Relaxed structures: CaFI on MoSi2N4

In the stack, the two sheets are strained by up to about 3% to share a cell.

The stack (Ca14F14I14Mo15N60Si30), relaxed in r2SCAN+rVV10:
147
Lattice="8.7944 0 0 1.6163 12.5001 0 0 0 30.3558" pbc="T T F"
N 1.481 0.84 7.009
N 4.412 0.84 7.009
N 7.344 0.84 7.009
N 2.978 3.34 7.008
N 5.909 3.34 7.008
N 8.84 3.34 7.008
N 1.542 5.84 7.009
N 4.474 5.84 7.009
N 7.405 5.84 7.009
N 3.038 8.34 7.009
N 5.969 8.34 7.009
N 8.901 8.34 7.009
N 1.601 10.84 7.009
N 4.532 10.84 7.009
N 7.464 10.84 7.009
Si 2.952 1.666 7.498
Si 5.883 1.666 7.498
Si 8.815 1.666 7.498
Si 1.516 4.166 7.498
Si 4.448 4.166 7.498
Si 7.379 4.166 7.498
Si 3.013 6.666 7.498
Si 5.944 6.666 7.498
Si 8.876 6.666 7.498
Si 1.577 9.166 7.498
Si 4.508 9.166 7.498
Si 7.44 9.166 7.498
Si 3.07 11.666 7.499
Si 6.002 11.666 7.499
Si 8.933 11.666 7.499
N 2.948 1.663 9.235
N 5.88 1.663 9.235
N 8.811 1.663 9.235
N 1.513 4.163 9.235
N 4.444 4.163 9.235
N 7.376 4.163 9.235
N 3.009 6.663 9.235
N 5.941 6.663 9.235
N 8.872 6.663 9.235
N 1.574 9.163 9.236
N 4.505 9.163 9.235
N 7.436 9.163 9.235
N 3.069 11.662 9.236
N 6.001 11.663 9.235
N 8.932 11.662 9.235
Mo 1.491 2.494 10.479
Mo 4.422 2.494 10.479
Mo 7.354 2.494 10.479
Mo 2.987 4.994 10.479
Mo 5.918 4.994 10.479
Mo 8.85 4.994 10.479
Mo 1.551 7.494 10.479
Mo 4.483 7.494 10.479
Mo 7.414 7.494 10.479
Mo 3.047 9.994 10.48
Mo 5.979 9.994 10.479
Mo 8.91 9.993 10.479
Mo 4.543 12.494 10.479
Mo 7.475 12.494 10.479
Mo 10.406 12.494 10.479
N 2.949 1.662 11.723
N 5.879 1.664 11.723
N 8.812 1.663 11.721
N 1.512 4.164 11.722
N 4.445 4.162 11.722
N 7.375 4.163 11.723
N 3.008 6.663 11.721
N 5.94 6.663 11.724
N 8.872 6.663 11.723
N 1.573 9.163 11.724
N 4.506 9.162 11.721
N 7.436 9.162 11.723
N 3.068 11.663 11.725
N 6 11.664 11.722
N 8.933 11.662 11.721
Si 2.951 1.667 13.46
Si 5.882 1.667 13.46
Si 8.814 1.666 13.457
Si 1.515 4.167 13.459
Si 4.447 4.167 13.459
Si 7.379 4.167 13.46
Si 3.012 6.667 13.457
Si 5.942 6.666 13.461
Si 8.874 6.666 13.46
Si 1.577 9.166 13.462
Si 4.51 9.166 13.458
Si 7.44 9.166 13.461
Si 3.071 11.666 13.462
Si 6.003 11.667 13.458
Si 8.935 11.667 13.456
N 7.344 0.84 13.937
N 2.975 3.342 13.943
N 8.84 3.339 13.946
N 1.542 5.842 13.95
N 4.471 5.84 13.945
N 7.404 5.841 13.95
N 3.041 8.341 13.944
N 4.535 10.839 13.945
N 7.465 10.843 13.941
N 1.48 0.842 13.951
N 4.412 0.84 13.954
N 5.909 3.341 13.953
N 5.97 8.341 13.95
N 8.901 8.34 13.951
N 1.601 10.841 13.954
I 7.336 1.065 17.52
I 3.799 2.848 17.517
I 9.053 4.636 17.514
I 5.518 6.421 17.515
I 1.975 8.205 17.515
I 7.232 9.988 17.516
I 3.694 11.778 17.516
Ca 4.707 0.171 19.171
Ca 1.169 1.956 19.171
Ca 6.425 3.742 19.171
Ca 2.887 5.528 19.171
Ca 8.143 7.314 19.171
Ca 4.606 9.099 19.171
Ca 9.862 10.885 19.171
F 0.311 0.17 20.44
F 2.938 1.063 20.44
F 5.566 1.956 20.44
F 8.195 2.849 20.44
F 2.028 3.742 20.44
F 4.656 4.635 20.439
F 7.285 5.527 20.44
F 1.119 6.42 20.44
F 3.746 7.313 20.439
F 6.374 8.206 20.44
F 9.003 9.099 20.44
F 2.836 9.992 20.44
F 5.464 10.884 20.439
F 8.093 11.777 20.439
Ca 7.335 1.064 21.707
Ca 3.797 2.849 21.707
Ca 9.054 4.635 21.707
Ca 5.516 6.421 21.707
Ca 1.977 8.206 21.707
Ca 7.233 9.992 21.707
Ca 3.695 11.778 21.707
I 4.707 0.17 23.364
I 1.169 1.956 23.364
I 6.425 3.741 23.363
I 2.887 5.527 23.363
I 8.143 7.313 23.363
I 4.605 9.099 23.364
I 9.862 10.884 23.363
